Relaxed crystal structures

KBaPtAs (Pnma), relaxed in r2SCAN+rVV10:
{"group": "Pbnm", "cell": {"a": 9.663, "b": 7.551, "c": 5.854}, "sites": [["K", "4c", 0.8054, 0.6456, 0.25], ["Ba", "4c", 0.1563, 0.6662, 0.25], ["Pt", "4a", 0, 0, 0], ["As", "4c", 0.014, 0.2702, 0.25]]}

Th3Pt3As4 (I-43d), relaxed in r2SCAN+rVV10:
{"group": "I-43d", "cell": {"a": 9.541}, "sites": [["Th", "12a", 0.375, 0, 0.25], ["Pt", "12b", 0.875, 0, 0.25], ["As", "16c", 0.0852, 0.0852, 0.0852]]}

Zr3Pt3As4 (I-43d), relaxed in r2SCAN+rVV10:
{"group": "I-43d", "cell": {"a": 9.025}, "sites": [["Zr", "12a", 0.375, 0, 0.25], ["Pt", "12b", 0.875, 0, 0.25], ["As", "16c", 0.0902, 0.0902, 0.0902]]}

Th3Pt3As4 (Imm2), relaxed in r2SCAN+rVV10:
{"group": "Imm2", "cell": {"a": 4.028, "b": 4.212, "c": 25.896}, "sites": [["Th", "2a", 0, 0, 0], ["Th", "2b", 0, 0.5, 0.1548], ["Th", "2b", 0, 0.5, 0.8454], ["Pt", "2b", 0, 0.5, 0.6029], ["Pt", "2b", 0, 0.5, 0.3968], ["Pt", "2a", 0, 0, 0.252], ["As", "2b", 0, 0.5, 0.6981], ["As", "2b", 0, 0.5, 0.3011], ["As", "2a", 0, 0, 0.4445], ["As", "2a", 0, 0, 0.5551]]}

Th3Pt3As4 (P3m1), relaxed in r2SCAN+rVV10:
{"group": "P3m1", "cell": {"a": 4.293, "c": 14.213}, "sites": [["Th", "1a", 0, 0, 0], ["Th", "1a", 0, 0, 0.2661], ["Th", "1a", 0, 0, 0.552], ["Pt", "1b", "1/3", "2/3", 0.4191], ["Pt", "1c", "2/3", "1/3", 0.6841], ["Pt", "1b", "1/3", "2/3", 0.8668], ["As", "1b", "1/3", "2/3", 0.1385], ["As", "1c", "2/3", "1/3", 0.3951], ["As", "1b", "1/3", "2/3", 0.6838], ["As", "1c", "2/3", "1/3", 0.8766]]}
